Relaxed point defects in ScIrIn5 (P4/mmm)

Each is one defect in a periodic cell, named by the atoms that it adds and removes. Nearby atoms may have rearranged, and its site needn't be the most stable one. Unless it was free, the lattice is the bulk crystal's, which may come from another functional.

One Sc vacancy (In40Ir8Sc7), relaxed in r2SCAN:
55
Lattice="0 -9.1772 7.2888 -9.1772 0 7.2888 -18.3545 -18.3545 14.5776" pbc="T T T"
Ir -4.589 -4.589 3.644
Ir 0 -4.589 3.644
Ir -4.589 0 3.644
In -2.29 -4.596 5.14
In -4.596 -2.29 5.14
Sc -9.177 -9.177 7.289
Sc -4.586 -9.177 7.289
In -6.885 -6.885 7.289
In -2.263 -6.914 7.289
Sc -9.177 -4.586 7.289
Sc -4.589 -4.589 7.289
In -6.914 -2.263 7.289
In -4.581 -11.468 9.437
In -11.468 -4.581 9.437
In -9.177 -11.477 9.45
In -11.477 -9.177 9.45
In -6.877 -9.177 9.45
In -9.177 -6.877 9.45
Ir -13.766 -13.766 10.933
Ir -9.177 -13.766 10.933
Ir -13.766 -9.177 10.933
Ir -9.177 -9.177 10.908
In -11.468 -13.759 12.429
In -6.887 -13.759 12.429
In -13.759 -11.468 12.429
In -13.759 -6.887 12.429
In -9.177 -11.428 12.462
In -11.428 -9.177 12.462
In -6.926 -9.177 12.462
In -9.177 -6.926 12.462
Sc -13.768 -18.354 14.578
In -16.091 -16.091 14.578
In -11.47 -16.062 14.578
Sc -18.354 -13.768 14.578
Sc -13.766 -13.766 14.578
In -16.062 -11.47 14.578
In -11.44 -11.44 14.578
In -18.354 -20.605 16.693
In -13.773 -20.645 16.726
In -20.605 -18.354 16.693
In -16.104 -18.354 16.693
In -18.354 -16.104 16.693
In -13.773 -16.064 16.726
In -20.645 -13.773 16.726
In -16.064 -13.773 16.726
Ir -18.354 -18.354 18.248
In -16.064 -22.95 19.718
In -18.354 -20.654 19.705
In -20.654 -18.354 19.705
In -16.055 -18.354 19.705
In -22.95 -16.064 19.718
In -18.354 -16.055 19.705
In -20.647 -20.647 21.866
In -22.936 -25.241 24.015
In -25.241 -22.936 24.015

One Ir vacancy (In40Ir7Sc8), relaxed in r2SCAN:
55
Lattice="0 -9.1772 7.2888 -9.1772 0 7.2888 -18.3545 -18.3545 14.5776" pbc="T T T"
Ir -4.589 -4.589 3.644
In -2.29 -4.566 5.141
In -4.566 -2.29 5.141
Sc -9.177 -9.177 7.321
Sc -4.589 -9.177 7.289
In -6.873 -6.873 7.305
In -2.304 -6.873 7.272
Sc -9.177 -4.589 7.289
Sc -4.589 -4.589 7.289
In -6.873 -2.304 7.272
In -9.177 -11.501 9.449
In -4.566 -11.467 9.437
In -11.501 -9.177 9.449
In -6.853 -9.177 9.449
In -9.177 -6.853 9.449
In -11.467 -4.566 9.437
Ir -13.766 -13.766 10.933
Ir -9.177 -9.177 10.933
In -11.467 -13.789 12.43
In -6.887 -13.789 12.43
In -13.789 -11.467 12.43
In -9.177 -11.501 12.417
In -11.501 -9.177 12.417
In -6.853 -9.177 12.417
In -13.789 -6.887 12.43
In -9.177 -6.853 12.417
Sc -9.177 -9.177 14.545
Sc -13.766 -18.354 14.578
In -16.05 -16.05 14.561
In -11.481 -16.05 14.594
Sc -18.354 -13.766 14.578
Sc -13.766 -13.766 14.578
In -16.05 -11.481 14.594
In -11.481 -11.481 14.561
In -13.789 -20.644 16.725
In -18.354 -20.546 16.743
In -20.546 -18.354 16.743
In -16.163 -18.354 16.743
In -18.354 -16.163 16.743
In -13.789 -16.065 16.725
In -20.644 -13.789 16.725
In -16.065 -13.789 16.725
Ir -18.354 -22.862 18.222
Ir -22.862 -18.354 18.222
Ir -13.847 -18.354 18.222
Ir -18.354 -13.847 18.222
In -16.065 -22.92 19.719
In -18.354 -20.546 19.701
In -20.546 -18.354 19.701
In -16.163 -18.354 19.701
In -18.354 -16.163 19.701
In -22.92 -16.065 19.719
In -20.658 -20.658 21.883
In -22.92 -25.242 24.014
In -25.242 -22.92 24.014

One In vacancy (In39Ir8Sc8), relaxed in r2SCAN:
55
Lattice="0 -9.1772 7.2888 -9.1772 0 7.2888 -18.3545 -18.3545 14.5776" pbc="T T T"
In -2.319 -4.61 5.127
In -4.61 -2.319 5.127
Sc -9.174 -9.174 7.289
Sc -4.592 -9.174 7.289
In -6.883 -6.883 7.289
In -2.312 -6.883 7.289
Sc -9.174 -4.592 7.289
Sc -4.592 -4.592 7.289
In -6.883 -2.312 7.289
In -9.156 -11.447 9.451
In -4.61 -11.447 9.451
In -11.447 -9.156 9.451
In -6.883 -9.164 9.508
In -9.164 -6.883 9.508
In -11.447 -4.61 9.451
Ir -13.777 -13.777 10.997
Ir -9.166 -9.166 10.997
In -11.447 -13.787 12.416
In -6.883 -13.779 12.358
In -9.156 -11.497 12.416
In -13.787 -11.447 12.416
In -11.497 -9.156 12.416
In -13.779 -6.883 12.358
In -6.883 -9.071 12.563
In -9.071 -6.883 12.563
In -11.454 -16.06 14.578
Sc -13.665 -13.665 14.578
In -16.06 -11.454 14.578
In -11.472 -11.472 14.578
Sc -9.278 -9.278 14.578
In -16.06 -18.248 16.592
In -18.248 -16.06 16.592
In -13.872 -16.06 16.592
In -16.06 -13.872 16.592
In -18.333 -20.674 16.74
In -13.787 -20.674 16.74
In -20.674 -18.333 16.74
In -20.674 -13.787 16.74
Ir -18.343 -18.343 18.158
Ir -13.777 -18.343 18.158
Ir -18.343 -13.777 18.158
Ir -13.777 -13.777 18.158
Ir -18.343 -22.954 18.286
Ir -22.954 -18.343 18.286
In -16.06 -18.341 19.647
In -18.341 -16.06 19.647
In -18.333 -20.624 19.704
In -20.624 -18.333 19.704
In -16.06 -23.05 19.852
In -23.05 -16.06 19.852
Sc -18.455 -22.842 21.866
In -20.649 -20.649 21.866
Sc -22.842 -18.455 21.866
In -22.957 -25.237 24.086
In -25.237 -22.957 24.086
